Relaxed structures from a DFT study of a free-standing (11-20) film of 5 cation layers cut from hexagonal (P-3m1) La2O3; indexed on a 3.9 × 3.9 × 6.1 Å cell, bare

They can include metastable forms, forms that only their symmetry keeps from distorting, and reference structures, such as a clean host or a free molecule. Many lattices were held, and may come from another functional. Learned potentials proposed many of the starting structures, and made any amorphous part.

A film (10 La and 15 O atoms), relaxed in r2SCAN+rVV10:
25
Lattice="6.0785 0 0 0 6.8025 0 0 0 22" pbc="T T F"
O 3.903 2.331 6.98
O 2.208 4.484 7.034
La 1.64 2.309 7.106
La 4.545 4.607 7.188
O 5.974 6.653 7.482
O 6.049 3.431 8.833
La 4.638 1.156 8.928
O 2.18 1.214 8.972
La 1.446 5.657 8.994
O 3.859 5.631 9.074
O 0.081 0.01 10.999
La 1.54 2.205 10.997
O 3.988 2.273 10.998
O 2.078 4.443 11
La 4.534 4.528 11.001
O 3.857 5.635 12.925
O 2.178 1.217 13.026
La 1.445 5.66 13.004
La 4.637 1.159 13.071
O 6.042 3.435 13.164
O 5.973 6.655 14.516
La 4.544 4.609 14.81
La 1.639 2.31 14.892
O 3.901 2.332 15.02
O 2.206 4.485 14.963

A film (10 La and 15 O atoms), relaxed in r2SCAN+rVV10:
25
Lattice="6.0785 0 0 0 6.8025 0 0 0 22.2" pbc="T T F"
O 3.854 2.329 7.047
O 2.172 4.491 7.023
La 4.448 4.51 7.136
La 1.525 2.216 7.215
O 0.1 0.184 7.499
O 6.025 3.411 8.848
La 1.454 5.677 8.939
La 4.617 1.177 9.001
O 3.917 5.64 8.984
O 2.202 1.204 9.097
O 2.129 4.517 10.935
La 4.556 4.562 10.988
O 6.049 0.034 11.12
La 1.544 2.266 11.1
O 3.963 2.307 11.066
O 0.12 3.419 12.89
O 3.846 5.621 12.945
La 4.598 1.124 13.022
La 1.454 5.603 13.004
O 2.216 1.211 13.157
O 6 6.634 14.512
La 1.127 2.247 14.876
La 4.496 4.691 14.92
O 2.214 4.269 14.955
O 4.948 2.528 15.177

A film (10 La and 15 O atoms), relaxed in r2SCAN+rVV10:
25
Lattice="6.0785 0 0 0 6.8025 0 0 0 22.3" pbc="T T F"
O 1.161 4.294 7.013
O 3.874 2.537 7.226
La 1.589 2.117 7.268
La 4.97 4.56 7.297
O 0.088 0.176 7.657
O 3.897 5.604 9.003
La 1.517 5.677 9.126
O 2.236 1.173 9.228
La 4.629 1.204 9.163
O 5.971 3.374 9.281
O 2.161 4.52 11.061
La 4.566 4.531 11.086
O 0.006 6.798 11.149
La 1.521 2.262 11.213
O 3.925 2.273 11.238
O 0.114 3.421 13.019
La 1.458 5.59 13.136
O 3.851 5.623 13.07
La 4.57 1.117 13.174
O 2.19 1.191 13.297
O 5.999 6.618 14.642
La 1.117 2.234 15.003
La 4.499 4.676 15.028
O 2.214 4.256 15.071
O 4.926 2.499 15.287
